Relaxed structures: Fm-3m LaH2(110) on Pbam PbZrO3(001)

3 cells of LaH2(110) on 1 of PbZrO3(001), with [001] along [100]; the film is strained by +4.1% and −1.5% in the plane and −1.0% along its normal. The learned potential PET-MAD placed the film on the substrate, for up to three pairs of terminations. DFT then relaxed up to 6 Å on each side of the interface, with the rest of the substrate held and the rest of the film rigid, and the same atoms of each slab alone.

The interface (36 H, 18 La, 72 O, 24 Pb and 24 Zr atoms), relaxed in r2SCAN+rVV10:
174
Lattice="5.8805 0 0 0 11.8044 0 0 0 50.4" pbc="T T F"
Pb 1.123 1.361 7.657
Pb 4.069 4.543 7.665
Pb 1.805 7.257 7.673
Pb 4.75 10.448 7.672
O 4.814 0.945 7.796
O 1.878 4.953 7.797
O 3.997 6.843 7.798
O 1.06 10.867 7.798
O 0.334 2.697 9.477
O 3.272 3.201 9.476
O 2.614 8.608 9.477
O 5.556 9.095 9.472
Zr 4.384 1.483 9.763
Zr 1.443 4.419 9.763
O 5.875 5.896 9.831
Zr 4.435 7.383 9.762
Zr 1.496 10.324 9.763
O 2.944 11.802 9.833
O 2.935 5.903 10.301
O 5.878 11.8 10.302
Pb 1.174 1.439 11.837
O 4.551 1.85 11.825
O 1.608 4.05 11.825
Pb 4.113 4.468 11.838
Pb 1.763 7.347 11.839
O 4.275 7.749 11.825
O 1.337 9.956 11.825
Pb 4.701 10.369 11.84
O 0 0 13.489
O 2.94 5.902 13.489
O 2.94 0 13.696
O 0 5.902 13.696
Zr 4.36 1.469 13.877
Zr 1.42 4.433 13.877
Zr 4.46 7.371 13.877
Zr 1.52 10.335 13.877
O 0.182 2.816 14.142
O 3.122 3.086 14.142
O 2.759 8.718 14.142
O 5.699 8.989 14.142
O 4.705 1.11 15.928
Pb 1.231 1.52 15.928
Pb 4.172 4.382 15.928
O 1.764 4.792 15.928
O 4.116 7.013 15.928
Pb 1.709 7.422 15.928
Pb 4.649 10.284 15.928
O 1.176 10.694 15.928
O 0.182 2.816 17.714
O 3.122 3.086 17.714
O 2.759 8.718 17.714
O 5.699 8.989 17.714
Zr 4.36 1.469 17.979
Zr 1.42 4.433 17.979
Zr 4.46 7.371 17.979
Zr 1.52 10.335 17.979
O 2.94 0 18.16
O 0 5.902 18.16
O 0 0 18.367
O 2.94 5.902 18.367
Pb 1.189 1.45 20.024
O 4.562 1.858 20.024
O 1.622 4.045 20.024
Pb 4.129 4.452 20.024
Pb 1.752 7.352 20.024
O 4.259 7.76 20.024
O 1.319 9.947 20.024
Pb 4.692 10.354 20.024
O 0 0 21.682
O 2.94 5.902 21.682
O 2.94 0 21.889
O 0 5.902 21.889
Zr 4.36 1.469 22.07
Zr 1.42 4.433 22.07
Zr 4.46 7.371 22.07
Zr 1.52 10.335 22.07
O 0.182 2.816 22.335
O 3.122 3.086 22.335
O 2.759 8.718 22.335
O 5.699 8.989 22.335
O 4.705 1.11 24.121
Pb 1.231 1.52 24.121
Pb 4.172 4.382 24.121
O 1.764 4.792 24.121
O 4.116 7.013 24.121
Pb 1.709 7.422 24.121
Pb 4.649 10.284 24.121
O 1.176 10.694 24.121
O 0.162 2.855 25.845
O 5.688 8.984 25.856
O 3.084 3.076 25.951
O 2.76 8.685 25.997
Zr 4.367 1.484 26.159
Zr 1.436 4.439 26.174
O 0.068 5.962 26.194
Zr 4.457 7.354 26.174
Zr 1.512 10.325 26.159
O 2.953 11.79 26.379
O 0.011 0.008 26.572
O 2.98 5.874 26.641
Pb 1.217 1.433 28.236
O 4.628 1.941 28.172
O 1.243 9.858 28.174
Pb 4.656 10.373 28.212
O 1.176 4.31 28.288
Pb 1.562 7.275 28.254
O 4.729 7.513 28.291
Pb 4.295 4.521 28.366
O 2.922 0.017 29.746
O 5.872 0.001 29.7
O 2.942 5.911 29.977
Zr 4.305 1.462 30.122
Zr 1.568 10.333 30.121
O 3.006 3.02 30.187
O 2.915 8.833 30.216
Zr 1.487 4.365 30.271
Zr 4.388 7.457 30.269
O 0.096 2.756 30.656
O 5.875 5.895 30.67
O 5.808 9.044 30.674
H 4.384 0.624 32.184
H 1.489 11.182 32.188
H 1.59 4.165 32.513
H 4.292 7.635 32.516
La 0.196 2.123 32.942
La 5.691 9.671 32.95
H 4.596 3.887 33.061
La 5.879 5.898 33.071
H 1.29 7.906 33.066
H 4.434 1.936 34.722
H 1.453 9.861 34.726
La 2.941 11.802 34.726
H 1.612 1.964 34.81
La 3.011 3.921 34.813
La 2.871 7.871 34.817
H 4.266 9.832 34.813
H 1.562 5.862 34.855
H 4.319 5.93 34.856
H 4.35 0.01 36.701
La 0.019 1.948 36.724
La 5.864 9.848 36.726
H 1.532 11.786 36.701
H 1.484 3.923 36.777
H 4.414 3.912 36.77
La 0.001 5.899 36.764
H 1.468 7.884 36.773
H 4.399 7.873 36.779
H 1.442 1.964 38.706
H 4.435 1.964 38.707
La 2.943 3.93 38.706
H 1.442 5.899 38.706
H 4.435 5.899 38.707
La 2.943 7.865 38.706
H 1.442 9.833 38.706
H 4.435 9.834 38.707
La 2.943 11.8 38.706
La 0.004 1.961 40.736
H 1.436 3.93 40.678
H 4.445 3.931 40.676
La 0.004 5.896 40.736
H 1.436 7.864 40.678
H 4.445 7.866 40.676
La 0.004 9.831 40.736
H 1.436 11.799 40.678
H 4.445 11.801 40.676
La 2.943 3.928 42.429
La 2.943 7.863 42.429
La 2.943 11.798 42.429
H 1.585 1.959 42.683
H 4.296 1.959 42.673
H 1.585 5.894 42.683
H 4.296 5.894 42.673
H 1.585 9.828 42.683
H 4.296 9.829 42.673

The strained slab of Fm-3m LaH2(110) alone (36 H and 18 La atoms), relaxed in r2SCAN+rVV10:
54
Lattice="5.8805 0 0 0 11.8044 0 0 0 23.04" pbc="T T F"
H 1.376 3.932 6.607
H 4.5 3.932 6.604
H 1.377 7.867 6.608
H 4.501 7.866 6.604
H 1.376 11.801 6.607
H 4.5 11.801 6.603
La 0 1.965 6.794
La 0 5.899 6.795
La 0 9.834 6.795
La 2.94 3.933 8.55
La 2.94 11.803 8.55
H 1.49 1.966 8.562
H 4.389 1.965 8.561
H 1.49 5.9 8.562
H 4.389 5.9 8.562
La 2.94 7.868 8.55
H 1.49 9.835 8.562
H 4.389 9.835 8.561
La 0 1.966 10.542
H 1.49 3.933 10.547
H 4.39 3.933 10.546
La 0 5.901 10.542
H 1.49 7.868 10.546
H 4.39 7.868 10.546
La 0 9.836 10.542
H 1.49 11.803 10.546
H 4.39 11.803 10.546
H 1.44 1.966 12.505
H 4.434 1.966 12.506
La 2.941 3.933 12.505
H 1.44 5.901 12.505
H 4.434 5.901 12.506
La 2.941 7.868 12.505
H 1.44 9.836 12.505
H 4.434 9.836 12.506
La 2.941 11.802 12.505
La 0.002 1.964 14.535
H 1.435 3.932 14.477
H 4.444 3.934 14.475
La 0.002 5.899 14.535
H 1.435 7.867 14.477
H 4.444 7.868 14.475
La 0.002 9.833 14.535
H 1.435 11.802 14.477
H 4.444 11.803 14.475
La 2.942 3.931 16.228
La 2.942 7.865 16.228
La 2.942 11.8 16.228
H 1.584 1.961 16.482
H 4.295 1.962 16.472
H 1.584 5.896 16.482
H 4.295 5.897 16.472
H 1.584 9.831 16.482
H 4.295 9.831 16.472

The interface (36 H, 18 La, 72 O, 24 Pb and 24 Zr atoms), relaxed in r2SCAN+rVV10:
174
Lattice="5.8805 0 0 0 11.8044 0 0 0 50.4" pbc="T T F"
Pb 0.816 1.592 7.554
Pb 3.758 4.315 7.553
Pb 1.85 7.668 7.896
O 4.185 7.847 7.857
O 1.24 9.854 7.857
Pb 4.792 10.034 7.89
O 4.606 2.264 8.02
O 1.671 3.641 8.019
O 0.28 0.316 9.446
O 3.228 5.578 9.452
O 0.258 6.092 9.688
O 3.192 11.617 9.684
Zr 4.489 7.271 9.823
Zr 1.544 10.436 9.822
Zr 4.364 1.495 9.957
Zr 1.427 4.406 9.956
O 2.529 8.52 9.962
O 5.467 9.186 9.961
O 2.973 2.888 10.463
O 0.034 3.013 10.461
Pb 1.242 1.542 11.944
Pb 4.179 4.365 11.944
O 4.12 7.146 11.887
O 1.182 10.557 11.886
O 4.71 1.018 11.966
O 1.774 4.884 11.967
Pb 1.685 7.46 11.955
Pb 4.629 10.252 11.957
O 0.182 2.816 13.728
O 3.122 3.086 13.728
O 2.759 8.718 13.728
O 5.699 8.989 13.728
Zr 4.36 1.469 13.993
Zr 1.42 4.433 13.993
Zr 4.46 7.371 13.993
Zr 1.52 10.335 13.993
O 2.94 0 14.174
O 0 5.902 14.174
O 0 0 14.381
O 2.94 5.902 14.381
Pb 1.189 1.45 16.039
O 4.562 1.858 16.039
O 1.622 4.045 16.039
Pb 4.129 4.452 16.039
Pb 1.752 7.352 16.039
O 4.259 7.76 16.039
O 1.319 9.947 16.039
Pb 4.692 10.354 16.039
O 0 0 17.696
O 2.94 5.902 17.696
O 2.94 0 17.903
O 0 5.902 17.903
Zr 4.36 1.469 18.084
Zr 1.42 4.433 18.084
Zr 4.46 7.371 18.084
Zr 1.52 10.335 18.084
O 0.182 2.816 18.349
O 3.122 3.086 18.349
O 2.759 8.718 18.349
O 5.699 8.989 18.349
O 4.705 1.11 20.135
Pb 1.231 1.52 20.135
Pb 4.172 4.382 20.135
O 1.764 4.792 20.135
O 4.116 7.013 20.135
Pb 1.709 7.422 20.135
Pb 4.649 10.284 20.135
O 1.176 10.694 20.135
O 0.182 2.816 21.921
O 3.122 3.086 21.921
O 2.759 8.718 21.921
O 5.699 8.989 21.921
Zr 4.36 1.469 22.186
Zr 1.42 4.433 22.186
Zr 4.46 7.371 22.186
Zr 1.52 10.335 22.186
O 2.94 0 22.367
O 0 5.902 22.367
O 0 0 22.574
O 2.94 5.902 22.574
Pb 1.189 1.45 24.232
O 4.562 1.858 24.232
O 1.622 4.045 24.232
Pb 4.129 4.452 24.232
Pb 1.752 7.352 24.232
O 4.259 7.76 24.232
O 1.319 9.947 24.232
Pb 4.692 10.354 24.232
O 0 0 25.889
O 2.94 5.902 25.889
O 5.868 5.923 25.994
O 2.961 11.712 26.166
Zr 4.329 1.465 26.269
Zr 1.425 4.455 26.274
Zr 4.452 7.365 26.273
Zr 1.471 10.294 26.278
O 5.601 9.06 26.418
O 0.067 2.891 26.6
O 3.013 3.007 26.598
O 2.699 8.668 26.604
O 4.667 0.967 28.279
Pb 1.26 1.551 28.326
O 1.443 4.913 28.286
Pb 4.515 10.273 28.297
Pb 4.461 4.344 28.389
O 4.46 7.224 28.393
O 1.073 10.444 28.408
Pb 1.634 7.499 28.51
O 0.009 2.952 29.776
O 2.975 2.966 29.804
Zr 4.321 1.457 30.234
Zr 1.544 4.423 30.236
O 2.853 8.814 30.173
O 2.92 0.017 30.34
O 2.939 5.876 30.435
Zr 4.37 7.319 30.401
Zr 1.509 10.403 30.395
O 5.819 5.737 30.744
O 0.046 0.184 30.791
O 5.825 8.865 30.765
H 4.399 2.335 32.267
H 1.461 3.53 32.311
H 4.288 7.129 32.641
H 1.573 10.594 32.613
La 0.185 0.835 33.064
La 5.679 5.098 33.058
H 1.269 6.86 33.182
La 5.863 8.867 33.177
H 4.575 10.877 33.18
H 4.415 1.028 34.834
La 2.919 2.965 34.843
H 1.43 4.907 34.831
H 1.6 0.995 34.934
H 4.254 4.931 34.91
La 2.854 6.894 34.936
La 2.995 10.842 34.933
H 4.305 8.833 34.962
H 1.543 8.901 34.964
La 5.879 1.013 36.84
H 1.512 2.978 36.813
H 4.33 2.95 36.813
La 5.843 4.916 36.834
H 1.447 6.881 36.885
H 4.38 6.892 36.89
La 5.862 8.869 36.875
H 1.463 10.842 36.892
H 4.396 10.854 36.885
H 1.421 0.998 38.818
H 4.415 0.998 38.819
La 2.922 2.964 38.818
H 1.421 4.932 38.818
H 4.415 4.933 38.819
La 2.922 6.899 38.818
H 1.421 8.867 38.818
H 4.415 8.867 38.819
La 2.922 10.834 38.818
La 5.864 0.995 40.848
H 1.416 2.963 40.79
H 4.425 2.965 40.788
La 5.864 4.93 40.848
H 1.416 6.898 40.79
H 4.425 6.9 40.788
La 5.864 8.865 40.848
H 1.416 10.833 40.79
H 4.425 10.835 40.788
La 2.923 2.962 42.541
La 2.923 6.897 42.541
La 2.923 10.831 42.541
H 1.565 0.993 42.795
H 4.276 0.993 42.785
H 1.565 4.927 42.795
H 4.276 4.928 42.785
H 1.565 8.862 42.795
H 4.276 8.863 42.785

The interface (36 H, 18 La, 72 O, 24 Pb and 24 Zr atoms), relaxed in r2SCAN+rVV10:
174
Lattice="5.8805 0 0 0 11.8044 0 0 0 48" pbc="T T F"
O 0.055 2.835 6.531
O 2.994 3.064 6.533
O 2.888 8.742 6.529
O 5.832 8.959 6.519
O 2.938 0.002 6.806
Zr 4.312 1.585 6.833
Zr 1.372 4.317 6.835
O 5.872 5.895 6.811
Zr 4.505 7.492 6.833
Zr 1.564 10.216 6.836
O 2.937 5.903 7.116
O 0.001 11.802 7.116
Pb 1.255 1.322 8.631
Pb 4.201 4.589 8.628
Pb 1.68 7.224 8.64
Pb 4.617 10.495 8.647
O 4.401 1.775 8.773
O 1.453 4.12 8.774
O 4.426 7.681 8.774
O 1.484 10.019 8.775
O 0.002 0 10.37
O 2.937 5.905 10.367
O 5.878 5.901 10.709
O 2.945 11.802 10.706
Zr 4.368 1.481 10.85
Zr 1.427 4.426 10.848
Zr 4.452 7.381 10.849
Zr 1.513 10.328 10.849
O 0.182 2.816 11.106
O 3.122 3.086 11.106
O 2.759 8.718 11.106
O 5.699 8.989 11.106
O 4.705 1.11 12.892
Pb 1.231 1.52 12.892
Pb 4.172 4.382 12.892
O 1.764 4.792 12.892
O 4.116 7.013 12.892
Pb 1.709 7.422 12.892
Pb 4.649 10.284 12.892
O 1.176 10.694 12.892
O 0.182 2.816 14.678
O 3.122 3.086 14.678
O 2.759 8.718 14.678
O 5.699 8.989 14.678
Zr 4.36 1.469 14.943
Zr 1.42 4.433 14.943
Zr 4.46 7.371 14.943
Zr 1.52 10.335 14.943
O 2.94 0 15.124
O 0 5.902 15.124
O 0 0 15.331
O 2.94 5.902 15.331
Pb 1.189 1.45 16.988
O 4.562 1.858 16.988
O 1.622 4.045 16.988
Pb 4.129 4.452 16.988
Pb 1.752 7.352 16.988
O 4.259 7.76 16.988
O 1.319 9.947 16.988
Pb 4.692 10.354 16.988
O 0 0 18.646
O 2.94 5.902 18.646
O 2.94 0 18.853
O 0 5.902 18.853
Zr 4.36 1.469 19.034
Zr 1.42 4.433 19.034
Zr 4.46 7.371 19.034
Zr 1.52 10.335 19.034
O 0.182 2.816 19.299
O 3.122 3.086 19.299
O 2.759 8.718 19.299
O 5.699 8.989 19.299
O 4.705 1.11 21.085
Pb 1.231 1.52 21.085
Pb 4.172 4.382 21.085
O 1.764 4.792 21.085
O 4.116 7.013 21.085
Pb 1.709 7.422 21.085
Pb 4.649 10.284 21.085
O 1.176 10.694 21.085
O 0.182 2.816 22.871
O 3.122 3.086 22.871
O 2.759 8.718 22.871
O 5.699 8.989 22.871
Zr 4.36 1.469 23.136
Zr 1.42 4.433 23.136
Zr 4.46 7.371 23.136
Zr 1.52 10.335 23.136
O 2.94 0 23.317
O 0 5.902 23.317
O 0 0 23.524
O 2.94 5.902 23.524
Pb 4.745 10.35 25.113
Pb 1.14 1.641 25.237
O 4.583 1.679 25.208
O 1.553 4.062 25.151
Pb 4.113 4.495 25.172
Pb 1.618 7.362 25.174
O 4.349 7.725 25.205
O 1.321 10.045 25.217
O 2.96 5.835 26.75
O 0.068 6.066 27.067
O 0.054 2.924 27.233
O 2.922 2.989 27.245
O 2.54 8.496 27.184
Zr 1.652 10.379 27.248
O 3.26 11.575 27.211
Zr 4.344 1.684 27.287
Zr 1.415 4.42 27.255
Zr 4.301 7.328 27.251
O 0.109 11.754 27.275
O 5.62 8.982 27.445
Pb 4.774 10.686 28.815
Pb 1.197 7.623 28.891
O 1.783 4.916 29.239
O 4.513 1.243 29.369
O 1.774 9.959 29.363
O 3.692 7.464 29.539
Pb 0.766 1.752 30.166
Pb 5.754 4.604 30.355
La 2.993 5.59 31.029
La 3.182 9.225 31.121
H 1.664 7.48 31.442
La 3.632 1.401 31.492
H 2.248 3.291 31.619
H 4.761 11.07 31.609
H 2.411 11.298 31.923
H 3.748 7.295 32.961
H 1.952 5.29 33.31
La 0.378 7.152 33.313
H 1.91 9.169 33.269
H 5.018 9.239 33.259
La 0.551 11.203 33.269
H 2.009 1.296 33.45
La 0.573 3.261 33.373
H 5.04 1.245 33.456
H 3.805 3.106 33.502
H 5.06 5.188 33.474
La 3.503 5.151 35.221
H 1.964 7.149 35.221
La 3.484 9.103 35.225
La 3.528 1.342 35.308
H 2.022 3.255 35.347
H 4.933 7.15 35.343
H 2.068 11.119 35.268
H 4.935 11.103 35.277
H 5.025 3.256 35.388
H 2.061 1.262 37.234
H 4.947 1.262 37.233
La 0.568 3.228 37.234
H 2.061 5.197 37.234
H 4.947 5.197 37.233
La 0.568 7.163 37.234
H 2.061 9.132 37.234
H 4.947 9.131 37.233
La 0.568 11.098 37.234
H 2.07 3.229 39.203
H 4.942 3.228 39.206
H 2.07 7.164 39.203
H 4.942 7.163 39.206
H 2.07 11.099 39.203
H 4.942 11.097 39.206
La 3.51 1.259 39.264
La 3.51 5.194 39.264
La 3.51 9.129 39.264
La 0.569 3.226 40.957
La 0.569 7.161 40.957
La 0.569 11.096 40.957
H 1.921 1.257 41.2
H 5.091 1.257 41.21
H 1.921 5.192 41.2
H 5.091 5.192 41.21
H 1.921 9.127 41.2
H 5.091 9.126 41.21
